Relaxed point defects in Cu2Si2O5 (Ccc2)

Each is one defect in a periodic cell, named by the atoms that it adds and removes. Nearby atoms may have rearranged, and its site needn't be the most stable one. Unless it was free, the lattice is the bulk crystal's, which may come from another functional.

One Cu vacancy (Cu15O40Si16, charge -1), relaxed in r2SCAN:
71
Lattice="3.3289 -7.9432 5.0946 3.3289 -7.9432 -5.0946 13.3154 0 0" pbc="T T T"
Cu 14.649 -7.983 -3.545
Cu 6.687 -7.935 -3.536
Cu 11.981 -7.902 -3.54
Si 17.635 -10.445 -2.575
Si 9.005 -5.432 -2.571
Si 10.875 -10.532 -2.515
O 5.284 -9.173 -2.479
O 8.049 -6.711 -2.475
Si 2.44 -5.356 -2.519
O 5.079 -11.852 -2.291
O 11.642 -11.925 -2.277
O 11.903 -9.288 -2.3
O 14.724 -6.597 -2.304
O 1.674 -3.961 -2.285
O 8.235 -4.032 -2.286
O 13.677 -13.362 -1.514
O 9.65 -10.468 -1.465
O 16.393 -10.375 -1.511
O 10.244 -5.498 -1.506
O 3.663 -5.419 -1.468
O 12.955 -2.526 -1.516
O 7.031 -13.408 -1.449
O 6.283 -2.475 -1.448
Cu 7.967 -7.966 -1.133
Cu 5.36 -7.915 -1.141
Cu 11.978 -7.995 -0.988
Cu 14.647 -7.889 -0.992
Si 14.225 -13.275 0.009
Si 9.068 -10.534 0.044
Si 15.806 -10.499 -0.011
Si 4.246 -5.353 0.041
Si 10.83 -5.382 -0.005
Si 12.411 -2.607 0.008
Si 7.621 -13.375 0.074
Si 5.695 -2.514 0.076
O 15.219 -14.542 0.243
O 15.034 -11.896 0.185
O 8.051 -9.279 0.207
O 14.778 -9.261 0.249
O 5.267 -6.605 0.202
O 11.607 -3.987 0.195
O 11.412 -1.342 0.238
O 8.342 -11.941 0.295
O 11.852 -6.623 0.253
O 4.968 -3.944 0.292
O 8.607 -14.607 0.352
O 4.713 -1.28 0.354
O 12.981 -13.295 1.032
O 17.027 -10.453 1.046
O 9.606 -5.427 1.049
O 13.658 -2.578 1.028
O 6.328 -13.387 1.068
O 10.299 -10.421 1.093
O 3.016 -5.468 1.09
O 6.987 -2.506 1.071
Cu 7.976 -7.992 1.538
Cu 5.341 -7.893 1.532
Cu 11.968 -7.937 1.56
Cu 14.663 -7.947 1.556
Si 10.848 -10.548 2.613
Si 17.554 -10.512 2.574
Si 9.078 -5.373 2.577
Si 2.467 -5.335 2.61
O 11.904 -9.319 2.816
O 5.216 -9.244 2.815
O 8.099 -6.64 2.818
O 14.726 -6.564 2.813
Cu 11.983 -7.995 4.108
Cu 14.647 -7.888 4.103
Cu 5.345 -8.005 4.198
Cu 7.968 -7.88 4.2

One interstitial O atom (Cu16O41Si16, charge -2), loosely relaxed in r2SCAN:
73
Lattice="3.3289 -7.9432 5.0946 3.3289 -7.9432 -5.0946 13.3154 0 0" pbc="T T T"
Cu 8.005 -7.981 -3.567
Cu 5.345 -7.94 -3.562
Cu 14.579 -8.1 -3.55
Cu 11.87 -7.876 -3.543
Si 9.113 -5.298 -2.601
Si 10.773 -10.551 -2.472
Si 17.549 -10.589 -2.53
O 8.042 -6.511 -2.451
Si 2.374 -5.437 -2.522
O 5.267 -9.35 -2.358
O 14.653 -6.664 -2.352
O 5.021 -11.983 -2.321
O 11.698 -9.238 -2.317
O 14.983 -4.004 -2.326
O 8.352 -3.9 -2.349
O 11.587 -11.87 -2.049
O 10.368 -5.384 -1.621
O 6.966 -13.501 -1.482
O 13.856 -13.082 -1.501
O 9.469 -10.46 -1.515
O 3.603 -5.543 -1.468
O 6.218 -2.708 -1.483
O 16.376 -10.502 -1.419
O 13.075 -2.428 -1.448
Cu 5.55 -8.041 -1.035
Cu 11.848 -7.952 -0.956
Cu 14.451 -7.949 -1.008
Cu 8.199 -7.747 -1.012
Si 7.524 -13.349 0.029
Si 14.297 -13.198 0.045
Si 8.926 -10.49 0.015
Si 10.759 -5.659 -0.004
Si 4.193 -5.48 0.042
Si 5.695 -2.689 0.046
Si 12.367 -2.745 0.002
Si 15.828 -10.489 0.101
O 9.899 -7.183 0.066
O 11.704 -4.156 0.051
O 15.224 -14.518 0.242
O 8.148 -11.891 0.229
O 5.296 -6.651 0.22
O 4.783 -1.361 0.229
O 8.615 -14.529 0.26
O 14.732 -9.31 0.25
O 7.946 -9.239 0.252
O 12.223 -6.522 0.258
O 4.823 -4.019 0.307
O 11.333 -1.485 0.252
O 15.171 -11.912 0.46
O 12.966 -13.259 0.951
O 10.18 -10.522 1.042
O 6.294 -13.484 1.068
O 17.086 -10.291 1.102
O 2.96 -5.643 1.082
O 9.692 -4.965 1.115
O 6.939 -2.704 1.08
O 13.582 -2.597 1.094
Cu 11.878 -7.858 1.511
Cu 8.333 -7.823 1.481
Cu 14.491 -8.023 1.571
Cu 5.622 -7.938 1.553
Si 10.766 -10.551 2.546
Si 17.636 -10.486 2.619
Si 2.385 -5.477 2.588
Si 9.218 -5.163 2.621
O 5.428 -9.319 2.845
O 11.626 -9.206 2.782
O 14.65 -6.672 2.866
O 8.387 -6.538 2.857
Cu 5.487 -7.961 4.102
Cu 14.559 -8.041 4.116
Cu 8.181 -7.911 4.062
Cu 11.838 -7.94 4.088

One interstitial O atom (Cu16O41Si16, charge -1, atomic moments summing to 1 μB), loosely relaxed in r2SCAN:
73
Lattice="3.3289 -7.9432 5.0946 3.3289 -7.9432 -5.0946 13.3154 0 0" pbc="T T T"
Cu 8.011 -7.972 -3.613
Cu 5.345 -7.936 -3.556
Cu 14.555 -8.08 -3.548
Cu 11.858 -7.88 -3.539
Si 9.126 -5.298 -2.619
Si 10.765 -10.563 -2.484
Si 17.558 -10.58 -2.511
Si 2.351 -5.439 -2.507
O 8.098 -6.553 -2.44
O 8.339 -3.922 -2.362
O 5.026 -11.974 -2.309
O 5.285 -9.34 -2.343
O 11.664 -9.229 -2.296
O 14.603 -6.652 -2.336
O 14.984 -3.994 -2.318
O 11.595 -11.881 -2.087
O 10.379 -5.361 -1.626
O 6.957 -13.508 -1.457
O 13.866 -13.084 -1.519
O 9.464 -10.493 -1.52
O 6.225 -2.692 -1.497
O 16.383 -10.475 -1.405
O 3.575 -5.575 -1.449
O 13.086 -2.409 -1.429
Cu 5.455 -8.036 -1.026
Cu 14.468 -7.946 -1.006
Cu 8.27 -7.785 -1.025
Cu 11.712 -7.945 -0.916
Si 14.306 -13.201 0.032
Si 8.936 -10.52 0.015
O 9.949 -7.257 -0.034
Si 10.795 -5.577 -0.023
Si 4.186 -5.479 0.048
Si 5.694 -2.691 0.029
Si 12.383 -2.707 0.019
Si 7.511 -13.356 0.053
Si 15.819 -10.48 0.108
O 11.704 -4.121 0.071
O 15.224 -14.525 0.241
O 7.981 -9.232 0.235
O 5.305 -6.648 0.22
O 4.772 -1.363 0.207
O 8.62 -14.525 0.273
O 8.129 -11.891 0.262
O 14.711 -9.302 0.251
O 12.184 -6.511 0.267
O 4.824 -4.019 0.289
O 11.334 -1.465 0.261
O 15.163 -11.907 0.453
O 12.97 -13.274 0.936
O 10.198 -10.511 1.03
O 6.282 -13.51 1.09
O 17.064 -10.274 1.121
O 2.971 -5.651 1.105
O 9.671 -5.034 1.083
O 6.936 -2.691 1.067
O 13.587 -2.579 1.114
Cu 8.422 -7.852 1.46
Cu 11.896 -7.838 1.538
Cu 14.519 -8.018 1.576
Cu 5.553 -7.934 1.554
Si 10.778 -10.553 2.539
Si 17.638 -10.477 2.627
Si 2.385 -5.471 2.605
Si 9.228 -5.176 2.61
O 5.431 -9.302 2.841
O 11.655 -9.215 2.777
O 8.422 -6.573 2.829
O 14.639 -6.666 2.864
Cu 8.186 -7.921 4.046
Cu 5.478 -7.951 4.107
Cu 11.854 -7.959 4.1
Cu 14.561 -8.027 4.119

One interstitial Cu atom (Cu17O40Si16, charge +1), relaxed in r2SCAN:
73
Lattice="3.3289 -7.9432 5.0946 3.3289 -7.9432 -5.0946 13.3154 0 0" pbc="T T T"
Cu 14.665 -7.996 -3.597
Cu 5.315 -7.937 -3.55
Cu 7.983 -7.949 -3.583
Cu 11.984 -7.856 -3.583
Si 2.414 -5.337 -2.601
Si 17.575 -10.592 -2.504
Si 10.877 -10.481 -2.523
Si 9.05 -5.355 -2.458
O 11.688 -11.872 -2.366
O 14.708 -6.579 -2.4
O 5.254 -9.316 -2.331
O 11.87 -9.222 -2.318
O 8.032 -6.616 -2.276
O 8.276 -3.958 -2.274
O 1.741 -3.92 -2.28
O 5.081 -11.94 -2.15
O 7.337 -13.168 -1.57
O 3.688 -5.494 -1.605
O 16.327 -10.469 -1.498
O 9.667 -10.511 -1.443
O 10.27 -5.406 -1.397
O 12.801 -2.942 -1.414
Cu 14.626 -7.879 -1.07
Cu 5.343 -8.016 -1.012
Cu 8 -7.944 -1.004
Cu 11.971 -7.936 -1.005
O 14.651 -11.882 -0.092
Si 15.608 -10.598 -0.06
Si 4.279 -5.297 -0.116
Si 5.794 -2.478 -0.059
Si 14.081 -13.377 -0.021
O 5.143 -3.951 -0.031
Si 7.627 -13.21 0.088
Si 9.176 -10.485 0.101
Si 10.801 -5.416 0.127
Si 12.358 -2.753 0.13
O 15.245 -14.487 0.2
O 14.744 -9.244 0.187
O 5.199 -6.61 0.217
O 11.514 -1.372 0.235
O 4.694 -1.298 0.177
O 8.506 -14.566 0.262
O 8.09 -9.289 0.271
O 11.92 -6.583 0.264
O 8.482 -11.908 0.453
O 11.418 -3.991 0.561
O 6.267 -13.272 0.942
O 3.112 -5.183 1.008
O 12.969 -13.43 1.143
O 16.721 -10.789 1.095
O 10.458 -10.293 1.063
O 9.514 -5.694 1.091
O 13.685 -2.715 1.071
O 6.929 -2.447 1.088
Cu 7.716 -7.981 1.527
Cu 14.924 -7.956 1.49
Cu 4.956 -7.939 1.493
Cu 12.208 -7.876 1.553
Si 2.639 -5.265 2.547
Si 17.304 -10.698 2.592
Si 11.036 -10.416 2.578
Si 8.907 -5.419 2.557
O 7.627 -6.482 2.722
O 12.183 -9.28 2.783
O 4.71 -9.249 2.771
O 15.182 -6.657 2.789
Cu 5.763 -5.971 2.862
O 9.798 -10.164 3.593
O 10 -5.78 3.673
Cu 7.701 -7.89 4.028
Cu 4.968 -8.036 4.129
Cu 14.957 -7.955 4.078
Cu 12.201 -7.931 4.074

One interstitial Si atom (Cu16O40Si17, charge +2), loosely relaxed in r2SCAN:
73
Lattice="3.3289 -7.9432 5.0946 3.3289 -7.9432 -5.0946 13.3154 0 0" pbc="T T T"
Cu 8.054 -7.955 -3.714
Cu 11.863 -7.922 -3.682
Cu 14.521 -8.098 -3.49
Cu 5.393 -7.753 -3.497
Si 10.789 -10.58 -2.616
Si 9.142 -5.327 -2.636
O 8.14 -6.598 -2.461
O 11.657 -11.904 -2.365
Si 17.572 -10.342 -2.428
O 11.722 -9.261 -2.421
Si 2.357 -5.538 -2.404
O 8.369 -3.951 -2.357
O 5.026 -11.734 -2.195
O 5.283 -9.104 -2.244
O 14.621 -6.758 -2.221
O 14.91 -4.132 -2.09
O 13.825 -13.142 -1.577
O 9.534 -10.583 -1.595
O 10.396 -5.436 -1.614
O 6.203 -2.698 -1.583
O 6.75 -13.572 -1.407
O 16.356 -10.268 -1.368
O 3.589 -5.66 -1.37
Cu 11.914 -8.003 -1.105
Cu 8.048 -7.881 -1.149
Cu 14.571 -8.016 -0.859
Cu 5.385 -7.86 -0.876
Si 8.976 -10.571 -0.08
Si 11.024 -5.313 -0.134
O 11.948 -3.976 -0.089
Si 5.658 -2.649 -0.063
Si 14.312 -13.227 -0.04
Si 12.495 -2.499 0.037
O 15.247 -14.562 0.109
Si 7.43 -13.33 0.069
O 8.057 -9.24 0.114
O 11.976 -6.608 0.127
Si 4.094 -5.395 0.149
O 4.727 -1.311 0.074
O 8.564 -14.498 0.205
O 8.046 -11.868 0.172
Si 15.882 -10.5 0.161
O 11.355 -1.352 0.188
O 15.187 -11.926 0.343
O 4.761 -3.948 0.263
O 14.87 -9.266 0.5
O 5.142 -6.602 0.482
O 13.033 -13.304 0.939
O 10.209 -10.61 0.961
O 9.856 -5.19 0.967
O 6.904 -2.606 0.959
O 17.188 -10.46 1.144
O 2.811 -5.462 1.147
O 6.254 -13.491 1.174
O 13.633 -2.361 1.16
Cu 8.182 -7.926 1.384
Cu 11.864 -7.933 1.398
Cu 5.313 -7.961 1.708
Cu 14.679 -7.906 1.719
Si 10.774 -10.61 2.476
Si 9.262 -5.233 2.47
Si 4.508 -10.599 2.615
O 8.396 -6.604 2.644
Si 2.217 -5.268 2.638
O 11.664 -9.255 2.665
O 5.654 -9.456 2.833
O 14.367 -6.409 2.852
Si 16.619 -8.118 3.277
O 16.591 -10.039 3.657
Cu 8.236 -7.88 3.946
Cu 11.775 -7.982 3.969
Cu 5.562 -8.027 4.168
Cu 14.416 -7.777 4.193

One interstitial Si atom (Cu16O40Si17, charge +1, atomic moments summing to 0.6 μB), loosely relaxed in r2SCAN:
73
Lattice="3.3289 -7.9432 5.0946 3.3289 -7.9432 -5.0946 13.3154 0 0" pbc="T T T"
Cu 8.043 -7.952 -3.704
Cu 11.873 -7.928 -3.671
Cu 14.523 -8.139 -3.503
Cu 5.395 -7.735 -3.515
Si 10.798 -10.581 -2.615
Si 9.13 -5.327 -2.636
O 8.121 -6.589 -2.455
O 11.653 -11.911 -2.359
Si 17.557 -10.34 -2.441
O 11.743 -9.275 -2.416
Si 2.37 -5.544 -2.426
O 8.363 -3.947 -2.361
O 5.244 -9.081 -2.256
O 5.039 -11.712 -2.197
O 14.66 -6.787 -2.244
O 14.895 -4.156 -2.128
O 13.815 -13.155 -1.576
O 9.543 -10.571 -1.593
O 10.379 -5.439 -1.613
O 6.21 -2.687 -1.585
O 6.794 -13.515 -1.427
O 16.339 -10.281 -1.379
O 3.595 -5.639 -1.379
Cu 11.92 -8.012 -1.101
Cu 8.024 -7.873 -1.141
Cu 14.588 -8.016 -0.857
Cu 5.368 -7.859 -0.869
Si 8.98 -10.559 -0.077
Si 11.014 -5.321 -0.132
O 11.948 -4.004 -0.074
Si 5.671 -2.644 -0.062
Si 14.301 -13.229 -0.037
Si 12.479 -2.511 0.021
O 15.231 -14.559 0.127
Si 7.466 -13.328 0.056
O 8.059 -9.233 0.113
O 11.954 -6.619 0.126
Si 4.101 -5.387 0.143
O 4.748 -1.308 0.087
O 8.64 -14.451 0.201
O 8.057 -11.85 0.183
Si 15.872 -10.499 0.157
O 11.291 -1.417 0.192
O 15.161 -11.923 0.339
O 4.783 -3.943 0.26
O 14.852 -9.277 0.492
O 5.157 -6.58 0.471
O 13.014 -13.305 0.937
O 10.22 -10.59 0.96
O 9.839 -5.197 0.964
O 6.923 -2.606 0.957
O 17.188 -10.491 1.121
O 2.815 -5.417 1.135
O 13.618 -2.372 1.15
O 6.29 -13.503 1.162
Cu 8.139 -7.926 1.396
Cu 11.884 -7.926 1.418
Cu 5.197 -7.964 1.728
Cu 14.777 -7.891 1.739
Si 10.782 -10.596 2.475
Si 9.253 -5.244 2.47
Si 4.488 -10.607 2.61
O 8.376 -6.601 2.65
Si 2.234 -5.253 2.639
O 11.68 -9.256 2.678
O 5.657 -9.497 2.842
O 14.375 -6.371 2.864
Si 16.631 -8.095 3.356
O 16.562 -10.103 3.644
Cu 11.788 -7.981 3.982
Cu 8.229 -7.881 3.95
Cu 5.57 -8.04 4.161
Cu 14.431 -7.779 4.194

Cu in place of one O atom (Cu17O39Si16, charge +1), loosely relaxed in r2SCAN:
72
Lattice="3.3289 -7.9432 5.0946 3.3289 -7.9432 -5.0946 13.3154 0 0" pbc="T T T"
Cu 5.01 -7.686 -3.745
Cu 14.751 -7.936 -3.59
Cu 7.851 -7.993 -3.532
Cu 12.051 -7.905 -3.519
Si 17.504 -10.535 -2.563
Si 10.938 -10.502 -2.514
O 4.982 -9.108 -2.483
Si 9.01 -5.407 -2.451
Si 2.507 -5.273 -2.527
O 14.82 -6.538 -2.352
O 11.564 -11.978 -2.344
O 5.169 -11.787 -2.264
O 12.024 -9.318 -2.284
O 1.801 -3.848 -2.322
O 7.983 -6.675 -2.24
O 8.233 -4.021 -2.192
O 7.065 -13.419 -1.511
O 16.287 -10.575 -1.502
O 9.711 -10.388 -1.458
O 10.266 -5.528 -1.454
O 3.756 -5.362 -1.501
O 12.875 -2.752 -1.506
O 6.321 -2.386 -1.46
O 13.506 -13.473 -1.434
Cu 5.229 -7.945 -1.092
Cu 14.726 -7.862 -1.061
Cu 7.913 -8.053 -0.967
Cu 12.072 -7.99 -0.982
Si 7.646 -13.451 0.001
Si 9.165 -10.608 0.045
Si 15.692 -10.559 0.005
Si 4.298 -5.331 0.023
Si 12.345 -2.671 0.02
Si 14.108 -13.32 0.065
Si 10.825 -5.421 0.065
Si 5.778 -2.54 0.059
O 8.676 -12.175 0.19
O 14.771 -9.231 0.189
O 5.273 -6.624 0.211
O 11.49 -1.299 0.199
O 15.158 -14.539 0.283
Cu 9.894 -14.244 0.252
O 14.813 -11.887 0.252
O 8.005 -9.483 0.275
O 11.922 -6.603 0.26
O 5.132 -3.987 0.292
O 11.426 -3.955 0.329
O 4.656 -1.369 0.271
O 3.047 -5.376 1.043
O 13.615 -2.704 1.022
O 12.847 -13.411 1.102
O 6.438 -13.299 1.055
O 16.928 -10.526 1.053
O 10.367 -10.447 1.108
O 9.572 -5.611 1.079
O 7.01 -2.368 1.087
Cu 7.892 -8.118 1.548
Cu 5.193 -7.891 1.541
Cu 14.693 -7.921 1.498
Cu 12.045 -7.911 1.569
Si 10.916 -10.509 2.633
Si 17.454 -10.535 2.582
Si 8.991 -5.443 2.572
Si 2.476 -5.299 2.556
O 11.979 -9.298 2.822
O 7.936 -6.69 2.772
O 14.752 -6.533 2.753
O 4.916 -9.128 2.878
Cu 14.715 -7.877 4.037
Cu 7.878 -7.954 4.099
Cu 12.016 -7.963 4.116
Cu 5.087 -7.731 4.138

Cu in place of one O atom (Cu17O39Si16, charge -1), loosely relaxed in r2SCAN:
72
Lattice="3.3289 -7.9432 5.0946 3.3289 -7.9432 -5.0946 13.3154 0 0" pbc="T T T"
Cu 7.174 -7.845 -3.842
Cu 4.659 -7.486 -3.838
Cu 14.865 -7.793 -3.576
Cu 12.057 -8.03 -3.519
Si 17.494 -10.421 -2.584
Si 9.082 -5.563 -2.595
Si 11.005 -10.718 -2.463
O 4.99 -9.017 -2.519
O 5.075 -11.751 -2.37
O 8.137 -6.847 -2.366
O 8.342 -4.141 -2.357
O 14.786 -6.462 -2.259
Si 2.308 -5.067 -2.315
O 11.936 -9.4 -2.246
O 11.771 -12.091 -2.085
O 14.688 -3.813 -1.899
O 10.34 -5.61 -1.57
O 13.907 -13.416 -1.54
O 9.696 -10.66 -1.502
O 16.306 -10.488 -1.477
O 6.346 -2.758 -1.415
O 3.565 -5.15 -1.302
O 6.665 -13.468 -1.194
Cu 5.266 -7.783 -1.175
Cu 7.961 -8.178 -1.101
Cu 12.021 -8.032 -0.989
Cu 14.711 -7.847 -1.022
O 11.735 -3.921 -0.165
Si 10.965 -5.332 -0.108
Si 12.348 -2.438 -0.065
Cu 9.644 -14.042 0.008
Si 14.311 -13.37 0.033
Si 9.074 -10.795 -0.01
Si 15.762 -10.532 0.047
O 8.507 -12.323 0.181
O 7.979 -9.6 0.16
O 14.77 -9.25 0.228
O 11.923 -6.608 0.235
O 5.311 -6.463 0.157
Si 4.242 -5.23 0.164
Si 5.935 -2.593 0.157
O 15.299 -14.644 0.275
Si 7.229 -13.485 0.344
O 15.016 -11.942 0.325
O 11.291 -1.251 0.297
O 4.908 -3.807 0.506
O 5.357 -1.145 0.46
O 13 -13.496 0.978
O 9.817 -5.165 1.012
O 13.536 -2.524 1.021
O 10.258 -10.628 1.082
O 17.004 -10.444 1.082
O 7.262 -2.863 1.073
O 6.14 -12.664 1.278
O 3.095 -5.525 1.267
Cu 8.151 -8.201 1.41
Cu 11.89 -7.963 1.527
Cu 14.548 -7.92 1.522
Cu 5.45 -7.8 1.456
Si 9.321 -5.416 2.526
Si 10.86 -10.7 2.585
Si 17.506 -10.333 2.618
O 8.532 -6.818 2.563
O 5.307 -9.167 2.708
O 14.497 -6.495 2.745
Si 2.321 -5.322 2.674
O 11.795 -9.375 2.758
O 16.243 -9.957 3.567
Cu 11.901 -8.088 4.097
Cu 14.476 -7.815 4.086
Cu 8.205 -7.73 4.214
Cu 5.882 -8.238 4.282

Si in place of one O atom (Cu16O39Si17, charge +2), loosely relaxed in r2SCAN:
72
Lattice="3.3289 -7.9432 5.0946 3.3289 -7.9432 -5.0946 13.3154 0 0" pbc="T T T"
Cu 5.124 -7.571 -3.701
Cu 14.602 -7.902 -3.564
Cu 8.007 -7.964 -3.538
Cu 11.93 -7.93 -3.54
Si 17.622 -10.41 -2.583
Si 10.863 -10.579 -2.547
O 5.252 -9.065 -2.502
Si 2.381 -5.295 -2.489
O 11.585 -12.007 -2.398
O 5.146 -11.776 -2.362
Si 9.2 -5.342 -2.437
O 11.86 -9.319 -2.3
O 14.631 -6.512 -2.307
O 1.772 -3.825 -2.276
O 8.356 -6.737 -2.197
O 8.26 -4.062 -2.144
O 6.928 -13.484 -1.499
O 13.577 -13.414 -1.454
O 9.639 -10.566 -1.481
O 16.448 -10.342 -1.478
O 3.655 -5.486 -1.504
O 10.487 -5.341 -1.474
O 12.905 -2.572 -1.485
O 6.253 -2.474 -1.498
Cu 5.419 -7.887 -1.111
Cu 8.138 -8.092 -0.961
Cu 11.992 -8.011 -0.999
Cu 14.628 -7.86 -1.032
Si 7.467 -13.488 0.017
Si 14.224 -13.266 0.026
Si 9.121 -10.718 0.036
Si 15.803 -10.477 0.002
Si 4.221 -5.378 0.012
Si 5.693 -2.575 0.018
Si 10.987 -5.351 0.065
Si 12.395 -2.549 0.05
O 15.178 -14.571 0.249
O 8.503 -12.241 0.224
O 15.053 -11.895 0.152
O 14.766 -9.231 0.207
O 5.288 -6.602 0.213
O 11.99 -6.626 0.245
O 4.651 -1.319 0.226
O 11.4 -1.266 0.226
Si 10.06 -14.244 0.322
O 8.014 -9.539 0.251
O 4.935 -3.963 0.253
O 11.669 -3.939 0.411
O 2.985 -5.514 1.044
O 9.7 -5.523 1.031
O 13.682 -2.416 1.02
O 6.269 -13.378 1.072
O 13.011 -13.266 1.112
O 10.338 -10.614 1.084
O 17.004 -10.374 1.089
O 6.918 -2.455 1.061
Cu 8.006 -8.16 1.486
Cu 11.98 -7.947 1.543
Cu 14.627 -7.933 1.522
Cu 5.284 -7.858 1.564
Si 9.096 -5.419 2.516
Si 2.37 -5.33 2.527
Si 10.87 -10.597 2.62
Si 17.508 -10.444 2.624
O 8.117 -6.738 2.647
O 11.863 -9.32 2.79
O 14.6 -6.522 2.757
O 5.051 -9.074 2.935
Cu 7.894 -7.904 4.048
Cu 11.914 -8.007 4.097
Cu 14.584 -7.853 4.057
Cu 5.165 -7.603 4.153

Si in place of one O atom (Cu16O39Si17, charge -2), loosely relaxed in r2SCAN:
72
Lattice="3.3289 -7.9432 5.0946 3.3289 -7.9432 -5.0946 13.3154 0 0" pbc="T T T"
Cu 8.074 -7.928 -3.678
Cu 5.42 -7.959 -3.579
Cu 11.785 -7.948 -3.581
Cu 14.426 -8.067 -3.511
Si 9.126 -5.216 -2.65
Si 17.595 -10.506 -2.525
O 8.149 -6.488 -2.484
Si 15.507 -5.609 -2.485
Si 10.707 -10.648 -2.36
O 14.821 -4.153 -2.427
O 5.385 -9.341 -2.333
O 11.552 -9.258 -2.302
O 18.175 -11.957 -2.167
O 11.756 -11.867 -2.156
O 14.286 -6.692 -2.246
O 16.318 -10.224 -1.557
O 10.308 -5.252 -1.529
O 12.958 -2.623 -1.509
O 6.757 -2.195 -1.263
O 6.995 -13.147 -1.191
O 9.586 -10.717 -1.231
Cu 8.136 -7.762 -1.171
O 3.213 -5.752 -1.229
Cu 5.446 -7.974 -1.052
Cu 11.659 -7.986 -0.984
Cu 14.297 -7.983 -0.934
O 5.02 -4.011 -0.224
Si 14.283 -13.327 -0.104
Si 15.738 -10.485 -0.067
O 15.066 -11.936 -0.037
Si 4.19 -5.368 0
Si 10.804 -5.288 0.012
Si 5.792 -2.614 -0.033
Si 12.468 -2.615 0.033
O 8.137 -9.045 0.088
O 8.504 -14.701 0.164
O 15.289 -14.545 0.243
O 5.193 -6.63 0.23
O 11.751 -6.577 0.219
O 4.753 -1.379 0.186
O 11.501 -1.34 0.249
Si 9.071 -10.424 0.327
O 14.653 -9.338 0.29
Si 7.5 -13.365 0.381
O 11.643 -3.958 0.353
O 13.082 -13.275 0.961
O 16.934 -10.477 1.008
O 9.524 -5.335 1.006
O 13.749 -2.565 1.026
O 10.474 -9.811 1.106
O 6.118 -14.019 1.169
O 3.263 -5.114 1.298
O 6.732 -2.825 1.265
Cu 5.282 -7.986 1.501
Cu 14.794 -7.966 1.544
Cu 7.914 -7.872 1.469
Cu 12.168 -7.82 1.532
Si 8.21 -11.82 1.765
Si 17.511 -10.643 2.511
Si 11.068 -10.287 2.545
O 11.722 -11.754 2.578
Si 9.051 -5.352 2.563
O 5.198 -9.397 2.737
Si 2.573 -5.243 2.749
O 12.305 -9.219 2.775
O 7.986 -6.55 2.774
O 15.028 -6.624 2.789
O 10.363 -5.581 3.496
Cu 5.188 -8.081 4.019
Cu 7.885 -7.956 4.003
Cu 12.274 -7.939 4.094
Cu 14.903 -7.881 4.125

Si in place of one O atom (Cu16O39Si17, charge +1, atomic moments summing to 0.7 μB), loosely relaxed in r2SCAN:
72
Lattice="3.3289 -7.9432 5.0946 3.3289 -7.9432 -5.0946 13.3154 0 0" pbc="T T T"
Cu 5.115 -7.529 -3.665
Cu 14.602 -7.902 -3.56
Cu 7.971 -7.946 -3.542
Cu 11.942 -7.942 -3.549
Si 17.625 -10.402 -2.584
Si 10.859 -10.586 -2.549
O 5.246 -9.062 -2.489
Si 2.382 -5.297 -2.49
O 11.587 -12.01 -2.404
O 5.138 -11.775 -2.37
Si 9.212 -5.348 -2.437
O 11.858 -9.332 -2.302
O 14.634 -6.507 -2.3
O 1.772 -3.826 -2.264
O 8.405 -6.747 -2.177
O 8.263 -4.071 -2.148
O 6.909 -13.478 -1.491
O 13.585 -13.396 -1.462
O 9.636 -10.583 -1.482
O 16.442 -10.359 -1.484
O 3.658 -5.478 -1.504
O 10.509 -5.299 -1.483
O 12.905 -2.58 -1.489
O 6.251 -2.492 -1.5
Cu 5.434 -7.888 -1.091
Cu 11.994 -8.016 -1.005
Cu 14.628 -7.862 -1.029
Cu 8.148 -8.096 -0.949
Si 7.466 -13.512 0.024
Si 14.228 -13.275 0.021
Si 9.11 -10.729 0.033
Si 15.805 -10.483 0.001
Si 4.22 -5.376 0.014
Si 5.688 -2.569 0.018
Si 12.404 -2.543 0.049
Si 11 -5.342 0.058
O 15.18 -14.577 0.238
O 8.473 -12.235 0.224
O 15.058 -11.903 0.152
O 14.776 -9.24 0.212
O 5.293 -6.589 0.221
O 11.99 -6.621 0.237
O 4.653 -1.319 0.229
O 11.407 -1.269 0.225
Si 9.999 -14.215 0.337
O 8.007 -9.552 0.254
O 4.927 -3.957 0.257
O 11.696 -3.939 0.419
O 2.982 -5.506 1.044
O 9.71 -5.492 1.02
O 13.694 -2.407 1.015
O 6.251 -13.365 1.067
O 13.021 -13.264 1.111
O 10.33 -10.636 1.081
O 17.009 -10.4 1.085
O 6.919 -2.468 1.056
Cu 8.009 -8.173 1.494
Cu 11.977 -7.956 1.53
Cu 14.614 -7.934 1.524
Cu 5.289 -7.855 1.564
Si 9.102 -5.421 2.506
Si 2.364 -5.332 2.53
Si 10.865 -10.61 2.615
Si 17.511 -10.445 2.622
O 8.153 -6.745 2.636
O 11.857 -9.337 2.776
O 14.587 -6.513 2.754
O 5.044 -9.077 2.932
Cu 11.921 -8.016 4.081
Cu 7.856 -7.868 4.08
Cu 14.575 -7.85 4.057
Cu 5.177 -7.587 4.142
